Relaxed point defects in K3SmI6 (P21/c)

Each is one defect in a periodic cell, named by the atoms that it adds and removes. Nearby atoms may have rearranged, and its site needn't be the most stable one. Unless it was free, the lattice is the bulk crystal's, which may come from another functional.

One I vacancy (I35K18Sm6, charge +1), relaxed in r2SCAN+rVV10:
59
Lattice="7.9903 9.0123 0.0321 8.2527 0 11.982 7.728 -9.0123 -11.9179" pbc="T T T"
K 7.637 -5.656 -9.113
I 10.661 -3.984 -9.058
K 12.265 -0.907 -8.941
I 17.073 0.299 -8.729
I 14.604 -2.648 -6.743
I 13.351 1.562 -6.684
K 4.163 -4.316 -5.995
Sm 15.917 0.013 -5.897
K 11.841 -4.424 -5.845
I 18.469 -1.522 -5.161
I 9.048 -6.246 -5.045
I 10.247 -1.483 -5.013
I 6.408 -0.824 -3.48
K 16.372 -3.615 -3.102
I 14.838 -0.495 -3.059
K 19.563 1.023 -2.953
K 11.727 0.925 -2.839
I 13.199 4.058 -2.821
I 13.084 -4.795 -2.644
K 8.415 -3.623 -2.635
I 2.824 -1.807 -0.927
I 18.826 -1.824 -0.876
I 9.495 2.964 -0.788
I 17.348 -5.945 -0.663
I 10.752 -1.757 -0.632
I 17.492 2.906 -0.485
K 7.74 0.087 -0.35
K 0.06 -0.025 0.017
Sm 12.025 4.53 -0.002
K 16.033 -0.145 0.092
Sm 12.014 -4.478 0.217
I 6.618 -2.984 0.715
I 6.612 5.972 0.737
I 13.292 1.82 0.776
I 5.131 1.831 0.97
I 21.281 1.835 0.975
I 14.459 -2.924 1.317
K 11.956 -0.73 2.752
I 10.912 4.923 2.822
K 15.681 3.469 2.893
I 10.795 -4.048 3.013
K 4.606 -0.997 3.044
I 8.734 0.31 2.983
K 7.644 3.582 3.105
I 17.132 0.181 3.331
I 13.56 1.411 5.136
I 14.917 6.194 5.214
I 5.424 1.512 5.372
Sm 8.005 -0.046 5.951
K 12.14 4.452 5.997
Sm 16.228 0.403 6.197
I 10.647 -1.471 6.633
I 9.313 2.671 6.645
I 17.492 2.951 6.93
I 7.047 -0.362 8.85
K 11.575 0.968 8.939
K 16.495 5.541 9.148
I 13.391 3.91 9.168
Sm 12.26 4.511 11.988

One I vacancy (I35K18Sm6, charge -1), relaxed in r2SCAN+rVV10:
59
Lattice="7.9903 9.0123 0.0321 8.2527 0 11.982 7.728 -9.0123 -11.9179" pbc="T T T"
K 7.62 -5.377 -9.062
I 10.673 -3.748 -9.118
I 16.928 0.466 -8.772
K 12.374 -0.669 -8.443
I 14.653 -2.738 -6.609
K 12.379 3.458 -6.338
K 11.804 -4.497 -5.952
Sm 15.629 0.187 -5.959
Sm 7.842 -0.029 -5.937
I 18.408 -1.487 -5.317
I 8.897 -6.137 -5.204
I 10.43 -1.472 -5.126
K 19.495 0.974 -3.16
K 16.239 -3.453 -3.091
I 6.749 -0.381 -3.075
I 14.716 -0.285 -3.06
K 8.196 -3.528 -2.887
I 12.899 4.168 -2.888
I 13.087 -4.95 -2.768
K 11.465 0.942 -2.789
I 18.81 -1.814 -1.02
I 2.76 -1.794 -0.777
I 10.664 -1.828 -0.752
I 17.411 2.95 -0.777
I 17.418 -5.896 -0.697
I 9.349 2.995 -0.676
K 15.945 -8.927 0.03
Sm 11.96 4.471 0.027
Sm 11.936 -4.534 0.085
Sm 20.03 -4.419 0.065
K 16.073 -0.051 0.075
K 7.88 0.01 0.124
I 6.563 -3.067 0.75
I 14.487 -2.958 0.81
I 13.194 1.747 0.829
I 6.596 6.078 0.824
I 5.139 1.873 1.026
I 21.195 1.872 1.097
I 10.814 -4.108 2.928
I 10.935 4.853 2.909
K 4.354 -0.971 3.138
K 12.393 -1.014 3.107
K 15.603 3.489 3.055
K 7.652 3.623 3.087
I 17.263 0.419 3.224
I 9.268 0.528 3.188
I 14.922 6.31 5.109
I 14.819 -2.708 5.187
I 5.618 1.511 5.315
I 13.523 1.502 5.271
Sm 8.211 -0.064 6.018
K 12.16 4.529 6.128
I 10.752 -1.642 6.685
I 17.402 2.667 6.831
I 9.382 2.646 6.932
I 14.996 8.471 8.846
K 16.713 5.414 8.947
K 11.759 0.887 8.978
I 13.518 3.927 9.226

One Sm vacancy (I36K18Sm5, charge -3), relaxed in r2SCAN+rVV10:
59
Lattice="7.9903 9.0123 0.0321 8.2527 0 11.982 7.728 -9.0123 -11.9179" pbc="T T T"
I 10.656 -3.85 -9.182
I 16.461 0.189 -9.035
K 13.063 -0.956 -8.544
K 7.483 -5.684 -8.335
I 14.787 -3.198 -6.676
I 13.095 1.607 -6.374
K 11.849 -4.509 -5.94
Sm 7.917 0.043 -5.882
I 18.617 -1.606 -5.454
I 8.918 -5.815 -5.179
I 10.377 -1.506 -4.981
K 16.236 -3.32 -3.53
K 18.643 0.959 -3.283
I 6.662 -0.422 -3.073
K 12.089 0.925 -3.107
K 8.324 -3.514 -2.789
I 15.246 -0.187 -2.785
I 13.013 4.306 -2.804
I 13.041 -5.151 -2.693
I 18.939 -1.809 -1.056
I 17.387 -5.801 -0.928
I 10.88 -1.766 -0.764
I 9.464 2.938 -0.751
I 10.641 7.204 -0.656
I 17.311 3.017 -0.495
K 15.737 -8.733 -0.233
K 7.984 -0.004 0.043
Sm 11.982 -4.567 0.113
Sm 11.982 4.5 0.051
K 16.24 -0.278 0.364
I 6.648 6.002 0.581
I 6.503 -2.946 0.832
I 5.09 1.774 0.831
I 13.331 1.799 0.752
I 14.581 -3.217 1.043
I 21.005 1.8 1.19
K 7.649 3.519 2.847
I 10.721 -3.884 2.875
K 12.499 -0.936 2.875
K 15.699 3.456 2.926
I 10.951 4.694 2.905
I 9.328 0.435 3.146
K 3.899 -0.933 3.167
I 17.539 0.493 3.408
I 5.608 1.497 5.056
I 13.597 1.488 5.136
I 15.043 6.225 5.06
I 14.783 -2.534 5.174
Sm 8.074 -0.045 5.951
K 19.984 4.541 5.995
K 12.257 4.47 6.08
I 10.647 -1.492 6.914
I 9.466 2.526 6.867
I 17.199 2.782 7.022
I 14.702 8.514 8.677
K 11.74 0.929 9.172
I 13.523 3.875 9.174
K 16.534 5.548 9.153
Sm 12.249 4.569 11.922

One Sm vacancy (I36K18Sm5, charge -2, atomic moments summing to 0.6 μB), relaxed in r2SCAN+rVV10:
59
Lattice="7.9903 9.0123 0.0321 8.2527 0 11.982 7.728 -9.0123 -11.9179" pbc="T T T"
I 10.739 -3.694 -9.154
I 16.475 0.209 -9.065
K 7.623 -5.55 -8.71
K 13.121 -0.869 -8.442
I 14.87 -3.131 -6.483
I 13.508 1.695 -6.231
K 11.868 -4.5 -5.934
Sm 7.972 0.073 -5.909
I 18.156 -1.716 -5.6
I 8.886 -5.868 -5.379
I 10.482 -1.481 -5.082
I 9.118 2.742 -4.903
K 18.583 0.869 -3.392
K 16.082 -3.469 -3.113
I 6.721 -0.458 -3.123
K 12.057 0.939 -3.024
K 8.301 -3.567 -2.884
I 15.234 -0.207 -2.765
I 12.957 4.328 -2.834
I 12.974 -5.311 -2.705
I 18.896 -1.907 -1.153
I 10.83 -1.805 -0.875
I 17.425 -5.903 -0.741
I 9.462 2.935 -0.677
I 17.314 3.001 -0.552
I 10.621 7.206 -0.617
K 15.628 -8.782 -0.27
K 7.995 -0.009 0.04
Sm 11.939 -4.543 0.085
Sm 11.985 4.501 0.052
K 16.329 -0.227 0.39
I 6.657 6.016 0.649
I 13.348 1.799 0.727
I 6.514 -2.943 0.753
I 14.545 -3.114 0.86
I 5.158 1.808 0.935
I 21.057 1.913 1.31
I 10.695 -3.799 2.828
K 12.493 -0.85 2.893
K 15.664 3.525 2.895
K 7.684 3.555 2.929
I 11.012 4.668 2.938
K 3.935 -0.941 3.067
I 9.281 0.458 3.196
I 17.635 0.645 3.421
I 14.872 -2.493 5.043
I 14.833 6.287 4.984
I 5.511 1.487 5.134
I 13.66 1.553 5.17
K 12.084 -4.466 5.86
Sm 8.016 -0.072 5.971
K 12.158 4.457 6.186
I 10.567 -1.571 6.884
I 9.365 2.493 7.008
I 14.578 8.364 8.646
K 11.754 0.84 9.155
I 13.544 3.799 9.215
K 16.564 5.486 9.193
Sm 12.296 4.547 11.957

One interstitial I atom (I37K18Sm6, charge +1), loosely relaxed in r2SCAN+rVV10:
61
Lattice="7.9903 9.0123 0.0321 8.2527 0 11.982 7.728 -9.0123 -11.9179" pbc="T T T"
K 12.202 -1.067 -9.748
K 7.757 -5.254 -9.172
I 10.983 -4.157 -9.077
I 9.418 -8.329 -8.629
I 11.627 1.24 -7.374
I 14.525 -2.209 -7.203
I 14.113 2.212 -6.368
K 12.031 -4.287 -5.861
Sm 16.263 -0.087 -5.881
Sm 7.613 -0.141 -5.701
I 9.299 -6.346 -4.877
I 10.127 -1.671 -4.871
I 18.601 -1.664 -4.938
I 8.824 2.578 -4.859
I 14.719 -0.553 -3.252
I 6.321 -0.729 -3.055
K 11.488 0.857 -2.867
K 16.356 -3.589 -2.771
K 19.783 0.936 -2.824
I 13.137 3.888 -2.754
I 13.154 -4.883 -2.748
K 8.268 -3.667 -2.62
I 2.843 -1.922 -1.095
I 10.804 -1.815 -0.668
I 18.766 -1.84 -0.721
I 9.455 2.93 -0.71
I 17.396 -6.037 -0.6
I 17.621 2.873 -0.568
K 7.95 -0.045 -0.127
K 15.916 0.069 -0.067
Sm 4.067 4.393 -0.106
Sm 11.979 4.479 0.043
Sm 12.109 -4.487 0.11
K 8.327 8.857 0.336
I 6.707 5.858 0.461
I 6.622 -3.094 0.789
I 14.606 -2.868 0.81
I 5.222 1.721 0.778
I 13.565 -7.099 0.874
I 13.225 1.836 1.034
I 10.7 5.196 2.757
I 10.889 -4.106 2.904
K 4.769 -0.981 3.016
K 12.18 -0.915 3.01
K 7.537 3.594 3.049
I 8.916 0.403 3.122
K 15.696 3.536 3.163
I 17.205 0.275 3.362
I 14.729 -2.695 5.043
I 13.502 1.461 5.209
I 5.406 1.504 5.401
I 14.891 6.278 5.383
K 12.039 4.407 5.775
Sm 8.031 0.064 6.05
K 19.866 4.58 6.212
I 10.681 -1.351 6.592
I 9.174 2.863 6.723
K 11.516 1.01 8.945
I 7.315 -0.249 9.023
I 13.214 4.03 8.989
K 16.426 5.461 9.058

One interstitial I atom (I37K18Sm6, charge -1), loosely relaxed in r2SCAN+rVV10:
61
Lattice="7.9903 9.0123 0.0321 8.2527 0 11.982 7.728 -9.0123 -11.9179" pbc="T T T"
I 10.989 -3.873 -9.209
K 7.556 -5.266 -8.968
I 15.024 -1.475 -8.837
K 11.837 -0.574 -8.844
I 9.627 -7.825 -8.526
I 13.308 1.545 -6.557
Sm 15.897 -0.16 -6.176
K 11.642 -4.607 -5.96
K 11.888 4.5 -5.836
I 14.691 -3.101 -5.691
I 10.348 -1.518 -5.267
I 18.546 -1.497 -5.33
I 8.951 -6.332 -4.941
K 11.811 0.84 -3.151
I 6.722 -0.507 -3.051
I 15.06 -0.256 -3.084
K 19.371 0.907 -3
K 8.478 -3.555 -2.873
I 13.347 3.987 -2.803
I 12.847 -5.011 -2.693
K 16.148 -3.557 -2.66
I 2.748 -1.961 -1.095
I 9.655 2.792 -1.103
I 18.825 -1.833 -0.848
I 10.802 -1.746 -0.759
I 17.413 -6.042 -0.612
I 17.338 3.036 -0.467
Sm 12.014 4.439 -0.091
K 16.013 -0.02 0.045
I 6.86 5.547 0.021
Sm 11.933 -4.495 0.146
K 8.032 0.068 0.099
K 8.134 8.937 0.19
I 6.509 -2.946 0.766
I 14.513 -2.935 0.808
I 5.188 1.745 0.829
I 13.333 -7.079 1.001
I 13.251 1.817 0.955
I 10.733 4.924 2.657
I 10.828 -4.014 2.983
K 12.308 -0.88 3.034
K 15.611 3.616 3.047
K 4.464 -1.019 3.082
I 16.922 0.444 3.203
I 9.175 0.736 3.241
K 7.333 3.953 3.227
I 14.809 -2.667 5.134
I 14.855 6.302 5.234
I 5.564 1.533 5.289
I 13.441 1.492 5.328
K 11.889 4.454 5.806
Sm 8.084 0.037 6.055
Sm 15.991 -0.005 6.099
I 10.657 -1.538 6.649
I 17.325 2.665 6.751
I 9.324 2.623 7.085
K 16.407 5.377 8.79
I 7 -0.404 8.903
I 13.18 3.935 8.89
K 11.737 0.842 8.975
Sm 12.346 4.438 11.802

I in place of one Sm atom (I37K18Sm5, charge -2), relaxed in r2SCAN+rVV10:
60
Lattice="7.9903 9.0123 0.0321 8.2527 0 11.982 7.728 -9.0123 -11.9179" pbc="T T T"
I 10.662 -3.846 -9.104
I 16.511 0.269 -8.908
K 13.114 -0.971 -8.557
K 7.364 -5.635 -8.503
I 14.925 -3.082 -6.589
I 12.944 1.669 -6.517
K 12.014 -4.411 -5.896
I 18.752 -1.555 -5.38
I 9.056 -5.897 -5.188
I 10.273 -1.569 -5.082
I 15.678 0.856 -3.772
K 16.544 -3.458 -3.529
K 11.613 1.118 -3.293
K 19.385 0.974 -3.249
I 6.651 -0.394 -3.132
I 12.965 4.311 -2.908
K 8.231 -3.48 -2.774
I 13.223 -5.102 -2.699
I 14.117 -1.206 -2.588
I 18.854 -1.808 -1.072
I 17.387 -5.816 -0.861
I 10.737 -1.852 -0.779
I 9.48 2.946 -0.79
I 2.707 -1.796 -0.704
I 17.426 2.969 -0.684
K 15.851 -8.792 -0.13
K 7.926 0.031 0.02
Sm 12.017 4.51 -0.006
Sm 12.02 -4.58 0.078
Sm 19.966 -4.434 0.063
K 16.13 -0.176 0.054
I 13.319 1.773 0.641
I 6.642 6.027 0.609
I 6.609 -3.026 0.668
I 5.113 1.824 0.91
I 14.584 -3.178 1.039
I 21.02 1.75 1.089
I 10.684 -3.941 2.781
K 12.459 -0.965 2.801
K 15.643 3.42 2.884
K 7.726 3.606 2.925
I 11.067 4.73 2.875
I 9.334 0.49 3.095
K 3.949 -0.874 3.22
I 17.348 0.369 3.231
I 15.073 6.314 4.933
I 13.496 1.448 5.063
I 5.648 1.57 5.145
I 14.707 -2.631 5.194
Sm 8.15 -0.013 5.907
K 19.836 4.576 5.922
Sm 16.057 0 5.978
K 12.384 4.508 6.057
I 9.573 2.553 6.799
I 10.673 -1.471 6.907
I 17.08 2.761 6.901
I 6.903 -0.471 8.681
K 16.564 5.526 9.148
K 11.739 0.96 9.168
I 13.497 3.926 9.215

I in place of one Sm atom (I37K18Sm5, charge -1, atomic moments summing to 0.6 μB), relaxed in r2SCAN+rVV10:
60
Lattice="7.9903 9.0123 0.0321 8.2527 0 11.982 7.728 -9.0123 -11.9179" pbc="T T T"
Sm 11.718 -4.468 -11.869
I 10.669 -3.896 -9.035
I 16.379 0.074 -8.762
K 7.398 -5.644 -8.575
K 12.74 -0.943 -8.627
I 15.129 -2.803 -6.651
I 12.983 1.63 -6.478
K 12.195 -4.282 -5.841
I 18.569 -1.637 -5.444
I 9.186 -5.862 -5.344
I 10.315 -1.552 -5.133
I 15.756 0.945 -3.909
K 16.523 -3.556 -3.306
K 19.384 0.963 -3.337
K 11.521 1.109 -3.201
I 6.718 -0.391 -3.149
K 8.199 -3.537 -2.867
I 12.868 4.319 -2.938
I 13.301 -5.14 -2.695
I 14.191 -1.098 -2.683
I 18.849 -1.851 -1.06
I 10.763 -1.834 -0.883
I 17.503 2.939 -0.777
I 17.403 -5.918 -0.729
I 9.434 2.959 -0.696
I 10.687 7.233 -0.594
K 15.803 -8.856 -0.096
Sm 12.021 -4.524 0.046
K 7.941 -0.005 0.038
Sm 12.013 4.497 -0.006
K 16.153 -0.148 0.072
I 6.635 -3.075 0.599
I 13.322 1.765 0.615
I 6.6 6.034 0.697
I 14.587 -3.116 0.988
I 5.159 1.826 0.975
I 21.098 1.854 1.154
I 10.635 -3.896 2.723
K 12.45 -0.942 2.803
K 15.596 3.442 2.91
K 7.796 3.616 2.924
I 11.131 4.724 2.905
K 3.988 -0.874 3.145
I 9.311 0.494 3.136
I 17.414 0.436 3.232
I 14.91 6.387 4.886
I 13.512 1.433 5.076
I 14.759 -2.638 5.151
I 5.598 1.614 5.209
K 11.867 -4.434 5.814
Sm 8.109 -0.021 5.93
Sm 16.084 0.001 5.964
K 12.366 4.443 6.115
I 10.613 -1.508 6.89
I 9.507 2.565 6.852
I 17.103 2.776 6.881
I 14.833 8.465 8.724
K 11.764 0.894 9.149
K 16.592 5.487 9.172
I 13.489 3.897 9.271

K in place of one I atom (I35K19Sm6, charge +2), relaxed in r2SCAN+rVV10:
60
Lattice="7.9903 9.0123 0.0321 8.2527 0 11.982 7.728 -9.0123 -11.9179" pbc="T T T"
Sm 11.75 -4.475 -11.803
K 12.004 -0.913 -8.955
I 10.533 -4.068 -8.944
K 10.516 -7.507 -8.57
I 14.699 -2.482 -7.025
I 13.367 1.554 -6.92
K 12.042 -4.321 -5.816
I 9.069 -6.35 -5.522
I 18.276 -1.268 -5.504
Sm 15.511 -0.015 -5.504
I 10.419 -1.403 -5.279
K 8.17 -3.574 -3.204
I 6.701 -0.431 -3.136
K 19.464 0.892 -3.029
I 14.406 -0.685 -2.895
I 13.229 -5.17 -2.801
K 11.246 0.986 -2.805
I 12.981 3.976 -2.845
K 16.318 -3.757 -2.529
I 10.661 -1.958 -1.033
I 17.388 2.915 -1.025
I 2.767 -1.757 -0.841
I 18.701 -1.84 -0.707
I 9.348 3.108 -0.512
I 17.449 -6.205 -0.206
Sm 11.889 -4.578 -0.083
K 8.057 -0.003 -0.101
Sm 12.019 4.553 0.019
K 15.921 0.092 0.112
I 6.787 -3.169 0.466
I 14.405 -2.906 0.628
I 21.156 1.781 0.896
I 6.538 5.983 0.917
I 5.33 1.83 1.013
I 13.074 1.822 0.959
I 10.862 -4.126 2.768
K 15.367 -5.163 2.915
K 5.551 -1.183 2.923
I 11.101 5.323 2.885
K 8.035 3.543 3.024
K 15.578 3.562 3.048
K 12.369 -0.958 3.101
I 9.023 0.177 3.181
I 17.164 0.521 3.197
I 14.821 -2.664 5.214
I 5.613 1.514 5.297
I 13.471 1.583 5.29
I 15.07 6.095 5.444
Sm 16.039 0.063 6.018
K 20.015 4.473 5.99
Sm 8.176 -0.089 6.138
K 12.038 4.594 6.114
I 10.769 -1.49 6.827
I 9.303 2.651 6.997
I 17.29 2.7 6.957
I 14.778 8.356 8.825
K 11.807 0.953 9.04
K 16.574 5.391 9.037
I 13.269 4.055 9.277
K 16.067 8.894 11.832

K in place of one I atom (I35K19Sm6, charge +1, atomic moments summing to 0.4 μB), relaxed in r2SCAN+rVV10:
60
Lattice="7.9903 9.0123 0.0321 8.2527 0 11.982 7.728 -9.0123 -11.9179" pbc="T T T"
Sm 11.697 -4.51 -11.846
K 15.658 -0.083 -11.546
I 10.513 -4.127 -8.986
K 7.088 -5.4 -8.865
K 11.975 -0.949 -8.921
K 10.486 -7.561 -8.53
I 14.632 -2.644 -7.076
I 13.06 1.515 -6.653
Sm 15.641 0.016 -6.003
K 12.014 -4.382 -5.787
I 18.34 -1.376 -5.47
I 9.085 -6.283 -5.444
I 10.312 -1.503 -5.306
I 8.968 2.652 -4.977
K 8.208 -3.618 -3.16
I 6.6 -0.511 -3.141
I 14.733 -0.468 -3.09
K 11.522 0.947 -3.065
K 19.477 0.852 -3.023
I 12.958 4.099 -2.883
I 13.271 -5.167 -2.756
K 16.335 -3.572 -2.721
I 10.772 -1.908 -1.08
I 17.433 2.927 -0.952
I 2.74 -1.752 -0.801
I 18.731 -1.822 -0.689
I 9.395 3.07 -0.595
I 17.391 -6.134 -0.455
Sm 11.94 -4.552 -0.055
K 8.089 -0.021 -0.147
Sm 12.018 4.561 -0.009
K 15.903 0.053 0.062
I 6.78 -3.156 0.5
I 14.485 -2.992 0.751
I 6.539 5.909 0.806
I 13.116 1.843 0.925
I 5.269 1.774 0.958
I 21.092 1.787 0.992
I 10.761 -4.028 2.741
I 11.103 5.248 2.866
K 5.511 -1.208 2.994
K 12.359 -0.933 3.029
K 7.995 3.523 2.968
K 15.564 3.563 3.083
I 8.971 0.162 3.196
I 17.093 0.477 3.201
I 14.732 -2.677 5.188
I 13.444 1.566 5.257
I 5.595 1.482 5.351
I 15.083 6.142 5.58
Sm 15.975 0.018 6.034
K 19.88 4.525 5.968
K 12.075 4.572 6.084
Sm 8.184 -0.027 6.204
I 10.793 -1.413 6.832
I 9.308 2.745 6.862
I 7.078 -0.367 9.028
K 11.72 0.992 9.107
K 16.536 5.475 9.089
I 13.293 4.053 9.237

K in place of one Sm atom (I36K19Sm5, charge -2), relaxed in r2SCAN+rVV10:
60
Lattice="7.9903 9.0123 0.0321 8.2527 0 11.982 7.728 -9.0123 -11.9179" pbc="T T T"
I 8.996 -8.445 -9.07
I 10.583 -3.997 -9.149
K 12.461 -1.038 -8.724
K 7.409 -5.537 -8.439
I 14.704 -3.048 -6.793
I 12.971 1.582 -6.589
K 11.853 -4.509 -5.93
Sm 7.872 0.029 -5.924
K 15.856 0 -5.917
I 18.734 -1.588 -5.238
I 9.003 -5.964 -5.066
I 10.36 -1.54 -5.103
K 16.293 -3.479 -3.427
K 11.758 0.984 -3.176
I 6.701 -0.422 -3.092
K 19.238 1.031 -3.099
K 8.361 -3.505 -2.816
I 14.725 -0.564 -2.794
I 13.122 4.182 -2.768
I 13.116 -5.013 -2.708
I 17.37 -5.858 -0.918
I 18.844 -1.785 -0.922
I 10.83 -1.785 -0.752
I 9.476 2.929 -0.8
I 10.68 7.173 -0.773
I 17.37 3.004 -0.555
K 15.894 -8.852 -0.053
Sm 19.939 -4.475 0.015
K 7.982 -0.003 0.036
Sm 12.017 -4.535 0.112
Sm 11.978 4.501 0.052
K 16.065 -0.16 0.179
I 6.591 6.011 0.649
I 5.142 1.791 0.819
I 6.491 -2.937 0.865
I 13.284 1.83 0.868
I 14.594 -3.156 1.036
I 21.102 1.784 1.077
I 10.804 -3.986 2.912
K 12.457 -0.953 2.92
K 7.619 3.507 2.875
K 15.716 3.489 2.944
I 10.851 4.82 2.877
K 4.229 -0.994 3.247
I 9.28 0.426 3.156
I 17.367 0.424 3.281
I 15.028 6.249 5.128
I 14.754 -2.579 5.223
I 5.628 1.536 5.176
I 13.564 1.484 5.162
Sm 8.12 -0.03 5.988
K 12.235 4.459 5.999
K 20.006 4.547 6.089
I 9.487 2.578 6.818
I 10.682 -1.486 6.883
I 17.211 2.759 6.958
I 6.878 -0.409 8.764
K 11.779 0.948 9.132
I 13.441 3.975 9.145
K 16.512 5.527 9.12

K in place of one Sm atom (I36K19Sm5, charge -1, atomic moments summing to 0.6 μB), relaxed in r2SCAN+rVV10:
60
Lattice="7.9903 9.0123 0.0321 8.2527 0 11.982 7.728 -9.0123 -11.9179" pbc="T T T"
I 10.557 -4.008 -9.156
I 9.071 -8.459 -9.046
K 12.404 -1.061 -8.735
K 7.393 -5.514 -8.535
I 14.709 -3.025 -6.815
I 12.997 1.579 -6.62
K 11.851 -4.508 -5.929
Sm 7.884 0.025 -5.919
K 15.852 0.001 -5.917
I 18.704 -1.585 -5.219
I 10.402 -1.523 -5.097
I 8.988 -5.987 -5.044
K 16.308 -3.5 -3.333
I 6.709 -0.419 -3.099
K 11.633 1.012 -3.056
K 19.304 1.056 -3.103
K 8.338 -3.489 -2.795
I 14.661 -0.54 -2.808
I 13.1 4.162 -2.786
I 13.149 -5.001 -2.699
I 18.809 -1.823 -0.987
I 17.355 -5.902 -0.858
I 10.844 -1.777 -0.751
I 9.437 2.962 -0.742
I 10.686 7.181 -0.743
I 17.41 2.995 -0.584
K 15.87 -8.89 -0.065
K 7.984 -0.003 0.042
Sm 11.982 4.497 0.049
Sm 12.014 -4.513 0.117
K 16.104 -0.119 0.198
I 6.558 6.023 0.678
I 6.53 -2.971 0.814
I 5.125 1.778 0.825
I 13.28 1.812 0.831
I 14.599 -3.1 0.976
I 21.144 1.825 1.147
I 10.799 -3.973 2.901
K 12.457 -0.939 2.92
K 7.641 3.495 2.857
I 10.874 4.832 2.887
K 15.699 3.485 2.956
K 4.349 -1.029 3.14
I 9.277 0.43 3.169
I 17.407 0.446 3.294
I 15.002 6.262 5.106
I 14.798 -2.596 5.194
I 5.586 1.523 5.167
I 13.582 1.477 5.157
K 12.016 -4.439 6.046
Sm 8.104 -0.025 5.985
K 12.228 4.436 6.003
I 9.447 2.593 6.848
I 10.661 -1.475 6.886
I 17.232 2.75 6.971
I 6.839 -0.449 8.753
K 11.776 0.934 9.135
I 13.439 3.961 9.148
K 16.524 5.518 9.112
Sm 12.215 4.515 11.925

Sm in place of one I atom (I35K18Sm7, charge -2), relaxed in r2SCAN+rVV10:
60
Lattice="7.9903 9.0123 0.0321 8.2527 0 11.982 7.728 -9.0123 -11.9179" pbc="T T T"
K 7.586 -6.015 -9.453
I 10.614 -4.178 -9.06
K 12.177 -1.078 -9.073
I 16.897 -0.002 -8.798
Sm 8.056 -2.757 -7.556
I 12.999 1.409 -6.879
I 14.559 -2.662 -6.59
K 4.411 -4.274 -5.982
Sm 15.685 0.239 -5.931
I 8.414 -5.716 -5.826
K 11.817 -4.633 -5.806
I 10.172 -1.762 -5.368
I 18.319 -1.146 -4.957
K 11.222 0.914 -3.279
I 14.59 -0.221 -3.077
K 16.258 -3.373 -3.019
K 8.15 -3.446 -2.881
I 6.894 -0.221 -2.852
I 13.196 -4.904 -2.7
I 13.127 3.826 -2.703
K 19.7 0.947 -2.483
I 2.921 -1.871 -0.921
I 10.929 -1.748 -0.883
I 17.356 -6.038 -0.747
I 9.436 2.953 -0.699
I 17.475 3.042 -0.731
I 18.591 -1.844 -0.619
K 8.086 8.881 -0.113
Sm 3.973 4.457 0.036
K 15.822 0.035 0.059
Sm 12.029 4.418 0.097
Sm 12.076 -4.426 0.187
K 8.139 -0.094 0.229
I 6.642 -3.118 0.832
I 21.172 1.687 0.786
I 6.57 5.99 0.759
I 5.273 1.783 0.869
I 13.217 1.816 1.224
I 14.563 -3.011 1.497
K 4.498 -0.982 2.872
I 10.822 4.971 2.895
I 10.82 -4.014 2.953
K 7.591 3.644 3.117
I 17.096 0.13 3.208
I 9.306 0.628 3.274
K 15.745 3.408 3.365
K 12.413 -0.887 3.459
I 14.846 6.389 5.101
I 5.516 1.476 5.206
I 13.323 1.759 5.511
Sm 8.126 0.029 6.038
Sm 15.778 -0.108 6.082
K 11.959 4.808 6.112
I 17.439 2.756 6.576
I 10.664 -1.524 6.786
I 9.263 2.752 6.957
I 14.953 8.377 8.845
K 11.932 1.025 8.901
K 16.663 5.273 8.852
I 13.338 4.206 9.162

Sm in place of one I atom (I35K18Sm7, charge -1, atomic moments summing to 1.4 μB), relaxed in r2SCAN+rVV10:
60
Lattice="7.9903 9.0123 0.0321 8.2527 0 11.982 7.728 -9.0123 -11.9179" pbc="T T T"
K 7.39 -6.003 -9.339
I 10.579 -4.254 -9.017
K 12.153 -1.112 -9.004
I 16.938 0.078 -8.769
Sm 8.026 -2.716 -7.509
I 13.041 1.362 -6.869
I 14.598 -2.685 -6.536
K 4.351 -4.388 -6.059
Sm 15.711 0.208 -5.932
I 8.381 -5.684 -5.779
K 11.801 -4.655 -5.739
I 10.252 -1.699 -5.341
I 18.369 -1.125 -4.967
K 11.289 0.922 -3.218
I 14.637 -0.193 -3.094
K 16.302 -3.359 -3.046
I 6.78 -0.345 -2.888
K 8.284 -3.464 -2.778
I 13.241 -4.902 -2.655
I 13.134 3.913 -2.742
K 19.735 0.935 -2.449
I 2.859 -1.86 -0.946
I 10.954 -1.734 -0.843
I 9.43 2.964 -0.752
I 17.342 -6.011 -0.717
I 17.437 2.986 -0.718
I 18.6 -1.854 -0.619
K 8.047 8.915 -0.07
K 15.802 0.015 0.06
Sm 12.003 4.448 0.062
Sm 12.029 -4.49 0.2
K 8.139 -0.082 0.181
I 6.62 -3.108 0.81
I 21.116 1.606 0.804
I 6.532 5.999 0.804
I 5.278 1.809 0.856
I 13.157 1.825 1.146
I 14.606 -2.97 1.473
K 4.532 -0.959 2.884
I 10.82 5.01 2.864
I 10.764 -4.004 2.96
K 7.6 3.669 3.137
I 17.114 0.167 3.191
I 9.304 0.649 3.243
K 12.389 -0.889 3.341
K 15.698 3.422 3.264
I 14.872 6.376 5.095
I 5.553 1.488 5.217
I 13.342 1.726 5.458
Sm 8.151 0.011 6.01
Sm 15.826 -0.032 6.115
K 11.958 4.798 6.083
I 17.466 2.747 6.599
I 10.722 -1.539 6.728
I 9.291 2.719 6.957
K 16.67 5.294 8.834
I 15.014 8.39 8.83
K 11.856 1.007 8.928
I 13.342 4.162 9.138
Sm 12.23 4.467 11.966
